Relaxed crystal structures

Fe3Co3Si2 (R3m), relaxed in r2SCAN:
{"group": "R3m", "cell": {"a": 3.94, "c": 19.317}, "sites": [["Fe", "3a", 0, 0, 0], ["Fe", "3a", 0, 0, 0.1241], ["Fe", "3a", 0, 0, 0.4987], ["Co", "3a", 0, 0, 0.373], ["Co", "3a", 0, 0, 0.6244], ["Co", "3a", 0, 0, 0.8755], ["Si", "3a", 0, 0, 0.2483], ["Si", "3a", 0, 0, 0.7503]]}

ThFe2Co3 (Cmmm), relaxed in r2SCAN:
{"group": "Cmmm", "cell": {"a": 5.131, "b": 8.652, "c": 3.989}, "sites": [["Th", "2a", 0, 0, 0], ["Fe", "4f", 0.25, 0.25, 0.5], ["Co", "2c", 0.5, 0, 0.5], ["Co", "4i", 0, 0.3219, 0]]}
